Relaxed structures: Pa-3 CuS2(100) on Fm-3m MgO(100)

1 cell of CuS2(100) on 4 of MgO(100), with [001] along [011]; the film is strained by +2.7% and +2.7% in the plane and −2.5% along its normal. The learned potential PET-MAD placed the film on the substrate, for up to three pairs of terminations. DFT then relaxed up to 6 Å on each side of the interface, with the rest of the substrate held and the rest of the film rigid, and the same atoms of each slab alone.

The interface (8 Cu, 36 Mg, 36 O and 16 S atoms), relaxed in r2SCAN+rVV10:
96
Lattice="5.9181 0 0 0 5.9181 0 0 0 43.2" pbc="T T F"
Mg 2.956 0 7.068
Mg 5.915 0 7.068
O 1.477 1.479 7.052
O 4.436 1.479 7.052
Mg 2.956 2.959 7.068
Mg 5.915 2.959 7.068
O 1.477 4.438 7.052
O 4.436 4.438 7.052
O 2.956 -0.001 9.175
O 5.915 -0.001 9.175
Mg 1.477 1.479 9.156
Mg 4.436 1.479 9.156
O 2.956 2.958 9.175
O 5.915 2.958 9.175
Mg 1.477 4.438 9.156
Mg 4.436 4.438 9.156
Mg 2.957 0 11.251
Mg 5.916 0 11.251
O 1.478 1.479 11.268
O 4.437 1.479 11.268
Mg 2.957 2.959 11.251
Mg 5.916 2.959 11.251
O 1.478 4.438 11.268
O 4.437 4.438 11.268
O 0 0 13.351
O 2.959 0 13.351
Mg 1.48 1.48 13.351
Mg 4.439 1.48 13.351
O 0 2.959 13.351
O 2.959 2.959 13.351
Mg 1.48 4.439 13.351
Mg 4.439 4.439 13.351
Mg 0 0 15.443
Mg 2.959 0 15.443
O 1.48 1.48 15.443
O 4.439 1.48 15.443
Mg 0 2.959 15.443
Mg 2.959 2.959 15.443
O 1.48 4.439 15.443
O 4.439 4.439 15.443
O 0 0 17.535
O 2.959 0 17.535
Mg 1.48 1.48 17.535
Mg 4.439 1.48 17.535
O 0 2.959 17.535
O 2.959 2.959 17.535
Mg 1.48 4.439 17.535
Mg 4.439 4.439 17.535
Mg 2.958 0.001 19.632
Mg 5.917 0.001 19.635
O 1.479 1.48 19.636
O 4.438 1.48 19.636
Mg 2.958 2.958 19.635
Mg 5.917 2.958 19.632
O 1.478 4.439 19.636
O 4.438 4.439 19.636
O 2.957 0.002 21.73
O 5.916 0.002 21.735
Mg 1.478 1.479 21.739
Mg 4.437 1.48 21.739
O 2.957 2.957 21.735
O 5.916 2.957 21.73
Mg 1.477 4.438 21.735
Mg 4.436 4.439 21.735
Mg 2.957 0.003 23.8
Mg 5.916 2.956 23.8
O 1.474 4.436 23.839
O 4.433 4.441 23.839
Mg 5.914 0.003 23.852
O 1.479 1.479 23.863
O 4.438 1.48 23.863
Mg 2.955 2.956 23.852
S 3.199 3.592 26.559
S 0.24 5.278 26.558
Cu 5.452 3.06 27.263
Cu 2.493 5.809 27.263
S 4.887 0.597 27.609
S 1.927 2.355 27.608
S 4.776 3.569 29.43
S 1.816 5.301 29.431
Cu 5.378 0.015 29.928
Cu 2.418 2.935 29.926
S 3.003 0.582 30.557
S 0.042 2.368 30.557
S 2.999 3.545 32.167
S 0.043 5.324 32.174
Cu 5.366 2.981 32.793
Cu 2.406 5.889 32.793
S 4.755 0.605 33.285
S 1.794 2.341 33.276
S 4.88 3.543 35.153
S 1.923 5.326 35.151
Cu 5.468 0.136 35.412
Cu 2.506 2.804 35.408
S 3.18 0.635 36.194
S 0.223 2.315 36.191

The strained slab of Pa-3 CuS2(100) alone (8 Cu and 16 S atoms), relaxed in r2SCAN+rVV10:
24
Lattice="5.9181 0 0 0 5.9181 0 0 0 23.04" pbc="T T F"
S 3.176 3.613 6.705
S 0.217 5.255 6.705
Cu 5.444 3.081 7.428
Cu 2.485 5.787 7.429
S 4.879 0.586 7.742
S 1.92 2.364 7.743
S 4.76 3.564 9.591
S 1.799 5.305 9.592
Cu 5.369 0.012 10.092
Cu 2.409 2.939 10.089
S 2.994 0.583 10.716
S 0.033 2.367 10.716
S 2.992 3.545 12.332
S 0.036 5.325 12.339
Cu 5.358 2.982 12.958
Cu 2.399 5.89 12.958
S 1.787 2.342 13.441
S 4.748 0.606 13.45
S 4.873 3.544 15.318
S 1.916 5.327 15.316
Cu 5.461 0.137 15.577
Cu 2.499 2.805 15.573
S 3.173 0.636 16.36
S 0.216 2.316 16.357
